Relaxed structures from a DFT study of the aqueous equilibrium [Mn(NH3)3(H2O)3]²⁺ + NH3 ⇌ [Mn(NH3)4(H2O)2]²⁺ + H2O

They can include metastable forms and fragments. Learned potentials proposed many of the starting structures.

A dissolved species (16 H, 1 Mn, 4 N and 2 O atoms, charge +2, sextet), relaxed in B3LYP-D4 in a continuum of water:
23
pbc="F F F"
Mn -0.048 0.001 -0.003
N 0.019 1.713 -1.47
H -0.84 2.27 -1.457
H 0.141 1.398 -2.436
H 0.786 2.365 -1.282
N -1.59 0.974 1.333
H -2.544 0.689 1.095
H -1.57 1.995 1.262
H -1.462 0.754 2.324
N 1.344 -1.322 -1.195
H 2.055 -1.776 -0.615
H 1.852 -0.799 -1.913
H 0.849 -2.073 -1.684
N 1.649 0.743 1.291
H 1.43 1.625 1.762
H 2.507 0.907 0.757
H 1.893 0.077 2.029
O -1.825 -0.807 -1.27
O -0.446 -1.892 1.281
H -1.707 -0.781 -2.233
H -2.07 -1.725 -1.073
H -0.657 -1.75 2.217
H 0.232 -2.587 1.28

A dissolved species (14 H, 1 Mn, 4 N and 1 O atoms, charge +2, sextet), relaxed in B3LYP-D4 in a continuum of water:
20
pbc="F F F"
Mn 0.031 0.019 0.014
N -1.637 -1.035 0.976
H -1.623 -2.042 0.785
H -2.546 -0.696 0.648
H -1.641 -0.934 1.995
N -0.22 2.14 -0.507
H -0.661 2.682 0.243
H -0.794 2.283 -1.342
H 0.679 2.594 -0.695
N -0.537 -0.691 -2.04
H -0.549 -1.712 -2.112
H 0.11 -0.359 -2.76
H -1.468 -0.372 -2.321
N 2.002 -0.951 -0.042
H 2.242 -1.408 0.843
H 2.077 -1.669 -0.768
H 2.752 -0.278 -0.227
O 0.721 0.832 2.064
H 0.957 0.168 2.732
H 0.102 1.43 2.513

A dissolved species (12 H, 1 Mn and 4 N atoms, charge +2, sextet), relaxed in B3LYP-D4 in a continuum of water:
17
pbc="F F F"
Mn -0.004 -0.001 0
N -0.69 2.032 -0.274
H -1.12 2.18 -1.192
H -1.391 2.308 0.42
H 0.072 2.714 -0.2
N 1.021 -0.163 1.899
H 0.416 0.073 2.692
H 1.832 0.461 1.961
H 1.372 -1.109 2.076
N -1.693 -1.353 -0.026
H -2.362 -1.158 0.726
H -1.412 -2.332 0.086
H -2.221 -1.302 -0.902
N 1.359 -0.518 -1.599
H 1.698 -1.482 -1.53
H 2.192 0.079 -1.611
H 0.929 -0.43 -2.525

A dissolved species (16 H, 1 Mn, 4 N and 2 O atoms, charge +2, sextet), relaxed in B3LYP-D4 in a continuum of water:
23
pbc="F F F"
Mn -0.02 -0.018 0.05
N -1.639 -1.594 -0.008
H -2.41 -1.336 -0.629
H -1.297 -2.501 -0.338
H -2.055 -1.76 0.913
N -1.295 1.598 -0.878
H -2.277 1.325 -0.968
H -1.286 2.464 -0.331
H -0.979 1.85 -1.818
N 0.849 -0.751 -1.905
H 0.133 -1.113 -2.541
H 1.522 -1.51 -1.769
H 1.345 -0.016 -2.418
N 1.731 1.373 0.386
H 1.667 1.876 1.276
H 2.629 0.883 0.397
H 1.803 2.087 -0.343
O 1.201 -1.513 1.339
O -0.877 0.579 2.129
H 0.843 -2.409 1.435
H 2.128 -1.639 1.08
H -0.216 0.803 2.802
H -1.502 1.322 2.137

A dissolved species with 12 outer waters (40 H, 1 Mn, 4 N and 14 O atoms, charge +2, sextet), relaxed in B3LYP-D4 in a continuum of water:
59
pbc="F F F"
Mn 0.432 1.507 -0.448
N -1.403 0.227 -0.754
H -2.251 0.786 -0.869
H -1.331 -0.37 -1.58
H -1.58 -0.396 0.037
N -0.663 3.44 -0.946
H -1.395 3.65 -0.262
H -0.044 4.255 -0.964
H -1.121 3.408 -1.86
N 1.09 1.271 -2.614
H 0.293 1.254 -3.255
H 1.623 0.413 -2.79
H 1.683 2.048 -2.916
N 2.434 2.45 0.051
H 2.558 2.637 1.048
H 3.19 1.816 -0.227
H 2.596 3.337 -0.432
O 1.448 -0.464 0.217
O -0.214 1.916 1.717
H 1.126 -1.247 -0.304
H 2.412 -0.398 -0.008
H 0.048 1.144 2.262
H -1.203 1.928 1.762
O -2.927 1.745 1.773
H -3.437 2.237 2.457
H -3.36 1.934 0.909
O 5.962 -1.726 0.444
H 6.597 -2.126 -0.171
H 5.608 -2.476 0.947
O -2.292 -0.898 2.344
H -1.325 -0.85 2.508
H -2.563 0.028 2.14
O 0.464 -0.588 2.712
H 0.958 -0.664 1.855
H 1.056 -0.908 3.408
O 1.57 -4.903 -0.023
H 2.535 -5.002 -0.019
H 1.325 -4.897 0.916
O -1.879 -3.006 -1.852
H -2.276 -2.356 -2.45
H -2.347 -2.883 -0.986
O -4.121 2.296 -0.667
H -4.559 1.571 -1.14
H -3.577 2.735 -1.339
O 0.757 -2.587 -1.294
H -0.195 -2.714 -1.533
H 1.04 -3.418 -0.845
O 3.962 -0.208 -0.77
H 4.665 -0.776 -0.382
H 3.659 -0.671 -1.585
O -3.073 -2.814 0.586
H -2.789 -2.088 1.202
H -4.04 -2.758 0.556
O 2.648 -1.422 -2.886
H 1.958 -1.938 -2.402
H 3.032 -2.032 -3.532
O -4.354 3.11 3.708
H -3.874 3.878 4.056
H -4.536 2.564 4.489
